Relaxed structures: β-Al0.25In0.5Ga1.25O3/β-Al0.5In0.25Ga1.25O3 on β-Al0.5In0.25Ga1.25O3(010)

Each layer is strained to the substrate's lattice, and an alloy is one ordered cell. In a superlattice, the layers' middles were held while the interfaces relaxed.

Bulk beta-Al0.25In0.5Ga1.25O3, strained in its (010) plane (Al0.25In0.5Ga1.25O3), relaxed in r2SCAN:
{"group": "Pm", "cell": {"a": 5.814, "b": 3.156, "c": 12.324, "beta": 103.38}, "sites": [["Al", "1b", 0.2999, 0.5, 0.1501], ["Ga", "1a", 0.2145, 0, 0.9187], ["Ga", "1a", 0.7936, 0, 0.0888], ["Ga", "1b", 0.2011, 0.5, 0.4026], ["Ga", "1b", 0.7037, 0.5, 0.8516], ["Ga", "1b", 0.7951, 0.5, 0.5943], ["In", "1a", 0.3216, 0, 0.6627], ["In", "1a", 0.674, 0, 0.3362], ["O", "1a", 0.1118, 0, 0.1545], ["O", "1a", 0.2524, 0, 0.4834], ["O", "1a", 0.4547, 0, 0.842], ["O", "1a", 0.5403, 0, 0.158], ["O", "1a", 0.7444, 0, 0.5135], ["O", "1a", 0.9004, 0, 0.8453], ["O", "1b", 0.096, 0.5, 0.6719], ["O", "1b", 0.2525, 0.5, 0.9985], ["O", "1b", 0.4092, 0.5, 0.3105], ["O", "1b", 0.5839, 0.5, 0.6841], ["O", "1b", 0.7511, 0.5, 0.009], ["O", "1b", 0.8997, 0.5, 0.3242]]}

A superlattice of the two layers (10 Al, 36 Ga, 10 In and 84 O atoms), relaxed in r2SCAN:
140
Lattice="5.814 0 0 -2.8527 11.9893 0 0 0 21.7054" pbc="T T T"
Ga 4.348 1.021 0.021
O 0.189 1.828 0.037
O 2.695 1.904 0.023
In 2.984 4.051 0.038
O 2.897 6.172 0.009
Ga -1.408 10.932 0.026
O 0.127 5.987 0.068
O -1.275 8.057 1.431
Ga 2.956 7.181 1.541
O 1.402 8.181 1.49
O 4.32 0.063 1.592
Al 1.313 1.796 1.587
O 1.485 3.748 1.586
O 4.341 3.942 1.604
Ga 0.044 4.911 1.58
Ga 1.64 10.166 1.569
O -1.385 11.944 1.574
O 2.692 1.905 3.14
O 2.911 6.204 3.125
In -0.035 7.95 3.119
O 2.825 10.095 3.145
Ga 4.355 1.058 3.151
O 0.209 1.833 3.156
In 2.96 4.059 3.153
O 0.127 5.824 3.186
O 0.236 10.085 3.155
Ga -1.383 11.006 3.159
O 4.341 0.108 4.733
Al 1.315 1.8 4.733
O 1.493 3.723 4.733
O 4.306 3.887 4.733
Ga 0.021 4.827 4.733
Ga 2.927 7.126 4.733
O -1.359 8.056 4.733
O 1.443 8.201 4.733
Ga 1.662 10.21 4.733
O -1.38 11.971 4.733
Ga 4.361 1.065 6.311
O 0.209 1.852 6.311
O 2.691 1.895 6.311
In 2.96 4.031 6.311
O 0.089 5.796 6.311
O 2.863 6.156 6.311
In -0.02 7.946 6.311
O 0.242 10.095 6.311
O 2.824 10.134 6.311
Ga -1.374 11.014 6.311
O 4.34 0.095 7.882
Al 1.314 1.8 7.887
O 1.494 3.721 7.885
O 4.305 3.884 7.886
Ga 0.02 4.824 7.876
Ga 2.928 7.143 7.884
O -1.355 8.071 7.898
O 1.433 8.198 7.896
Ga 1.653 10.194 7.884
O -1.381 11.968 7.888
O 0.125 5.821 9.423
Ga -1.386 10.992 9.45
Ga 4.351 1.058 9.452
O 0.204 1.837 9.451
O 2.688 1.903 9.467
In 2.957 4.061 9.457
O 2.912 6.202 9.48
In -0.036 7.942 9.5
O 0.236 10.079 9.458
O 2.825 10.079 9.465
O 4.32 0.06 11.004
Al 1.313 1.793 11.012
O 1.483 3.746 11.016
O 4.343 3.93 10.998
Ga 0.042 4.903 11.022
Ga 1.635 10.162 11.03
O -1.388 11.941 11.025
Ga 2.954 7.18 11.057
O 1.4 8.174 11.116
O -1.284 8.065 11.174
O 0.121 5.988 12.525
Ga 4.347 1.024 12.568
O 0.188 1.827 12.555
O 2.692 1.901 12.568
In 2.984 4.048 12.558
O 2.895 6.165 12.582
Ga -0.005 7.982 12.606
O 0.203 9.974 12.62
O 2.769 10.08 12.624
Ga -1.409 10.924 12.565
Al 1.309 1.792 14.092
O 1.472 3.774 14.089
O 4.381 3.971 14.086
Ga 0.059 4.985 14.081
Ga 2.969 7.226 14.087
O -1.204 8.019 14.111
O 1.384 8.193 14.095
Al 1.57 10.129 14.1
O -1.386 11.937 14.099
O 1.447 11.965 14.083
Ga 4.331 0.992 15.614
O 0.172 1.805 15.614
O 2.69 1.904 15.614
In 2.981 4.074 15.614
O 0.148 6.021 15.614
O 2.925 6.211 15.614
Ga 0 7.982 15.614
O 0.211 9.966 15.614
O 2.737 10.048 15.614
Ga -1.432 10.891 15.614
Al 1.305 1.784 17.136
O 1.47 3.772 17.136
O 4.379 3.976 17.136
Ga 0.059 4.983 17.136
Ga 2.974 7.24 17.136
O -1.201 8.046 17.136
O 1.384 8.201 17.136
Al 1.573 10.116 17.136
O -1.392 11.921 17.136
O 1.443 11.948 17.136
Ga 4.334 0.995 18.664
O 0.175 1.81 18.667
O 2.693 1.91 18.662
In 2.986 4.075 18.67
O 0.148 6.01 18.674
O 2.92 6.209 18.66
Ga -0.001 7.976 18.657
O 0.207 9.967 18.667
O 2.733 10.062 18.664
Ga -1.434 10.904 18.672
Al 1.308 1.798 20.198
O 1.475 3.774 20.203
O 4.377 3.978 20.208
Ga 0.06 4.984 20.213
Ga 2.97 7.219 20.196
O -1.198 8.007 20.174
O 1.388 8.196 20.192
Al 1.568 10.131 20.185
O -1.385 11.943 20.193
O 1.446 11.971 20.202
Ga -0.005 7.983 21.689
O 0.2 9.974 21.673
O 2.767 10.091 21.671
